Relaxed structures: Ag2RuBr6

Sheets with different numbers of (0001) layers were taken from layered Ag2RuBr6, stacked as in the bulk. Indices refer to the conventional cell of the ordered crystal (R-3). Each sheet stands free in vacuum, and its atoms and in-plane lattice relaxed.

Ag2RuBr6 (R-3), spin-polarized, relaxed in BEEF-vdW (VASP):
{"group": "R-3", "cell": {"a": 7.075, "c": 18.683}, "sites": [["Ag", "6c", 0, 0, 0.3276], ["Br", "18f", 0.0097, 0.2964, 0.0784], ["Ru", "3a", 0, 0, 0]]}

Ag2RuBr6 (R-3), spin-polarized, relaxed in r2SCAN+D3(BJ) (VASP):
{"group": "R-3", "cell": {"a": 6.844, "c": 17.38}, "sites": [["Ag", "6c", 0, 0, 0.323], ["Br", "18f", 0.0163, 0.3047, 0.0831], ["Ru", "3a", 0, 0, 0]]}

A sheet of Ag2RuBr6 (R-3), 1 layer, spin-polarized, relaxed in rVV10 (our DFT code):
9
Lattice="6.9478 0 0 -3.4739 6.017 0 0 0 15.9272" pbc="T T F"
Br 4.887 0.007 6.487
Br 1.037 1.781 6.487
Br 4.498 4.228 6.487
Ag 0 4.011 7.95
Ru 0 0 7.964
Ag 3.474 2.006 7.977
Br -1.024 1.789 9.44
Br 2.437 4.236 9.44
Br -1.413 6.009 9.44

A sheet of Ag2RuBr6 (R-3), 1 layer, spin-polarized, relaxed in BEEF-vdW (VASP):
9
Lattice="7.0662 0 0 -3.5331 6.1196 0 0 0 15.9272" pbc="T T F"
Br 5.007 0.016 6.495
Br 1.043 1.775 6.495
Br 4.549 4.329 6.495
Ag 0 4.08 7.929
Ru 0 0 7.964
Ag 3.533 2.04 7.998
Br -1.016 1.791 9.432
Br 2.49 4.344 9.432
Br -1.474 6.104 9.432

A sheet of Ag2RuBr6 (R-3), 1 layer, spin-polarized, relaxed in r2SCAN+D3(BJ) (VASP):
9
Lattice="6.8508 0 0 -3.4254 5.9329 0 0 0 15.9272" pbc="T T F"
Br 1.014 1.759 6.511
Br -2.409 4.176 6.511
Br 1.395 5.931 6.511
Ru 0 0 7.964
Ag 3.425 1.978 7.961
Ag 0 3.955 7.967
Br 2.03 0.002 9.416
Br 5.834 1.757 9.416
Br 2.412 4.174 9.416

A sheet of Ag2RuBr6 (R-3), 2 layers, spin-polarized, relaxed in rVV10 (our DFT code):
18
Lattice="6.9521 0 0 -3.476 6.0207 0 0 0 21.6313" pbc="T T F"
Br 4.894 0.049 6.478
Br 1.072 1.758 6.478
Br 4.462 4.213 6.478
Ag 0 4.014 7.832
Ru 0 0 7.977
Ag 3.476 2.007 8.033
Br -0.977 1.825 9.424
Br 2.384 4.262 9.424
Br -1.407 5.955 9.424
Br 4.453 0.182 12.207
Br 1.407 2.073 12.207
Br 4.568 3.766 12.207
Ag 0 0 13.599
Ru 3.476 2.007 13.655
Ag 0 4.014 13.799
Br 2.404 0.249 15.153
Br 5.534 1.957 15.153
Br 2.49 3.814 15.153

A sheet of Ag2RuBr6 (R-3), 2 layers, spin-polarized, relaxed in BEEF-vdW (VASP):
18
Lattice="7.0692 0 0 -3.5346 6.1221 0 0 0 21.6313" pbc="T T F"
Br 5.011 0.037 6.221
Br 1.061 1.764 6.221
Br 4.532 4.321 6.221
Ag 0 4.081 7.6
Ru 0 0 7.698
Ag 3.535 2.041 7.755
Br -0.994 1.808 9.155
Br 2.466 4.358 9.155
Br -1.472 6.079 9.155
Br 4.528 0.233 12.476
Br 1.472 2.084 12.476
Br 4.603 3.805 12.476
Ag 0 0 13.876
Ru 3.535 2.041 13.933
Ag 0 4.081 14.032
Br 2.473 0.277 15.41
Br 5.593 2.004 15.41
Br 2.538 3.842 15.41

A sheet of Ag2RuBr6 (R-3), 2 layers, spin-polarized, relaxed in r2SCAN+D3(BJ) (VASP):
18
Lattice="6.8452 0 0 -3.4226 5.9281 0 0 0 21.6313" pbc="T T F"
Br 4.816 0.047 6.441
Br 1.055 1.734 6.441
Br 4.397 4.148 6.441
Ag 0 3.952 7.797
Ru 0 0 7.903
Ag 3.423 1.976 7.985
Br -0.966 1.787 9.34
Br 2.358 4.197 9.34
Br -1.391 5.871 9.34
Br 4.389 0.189 12.291
Br 1.391 2.033 12.291
Br 4.487 3.707 12.291
Ag 0 0 13.646
Ru 3.423 1.976 13.729
Ag 0 3.952 13.834
Br 2.368 0.242 15.19
Br 5.452 1.929 15.19
Br 2.449 3.757 15.19
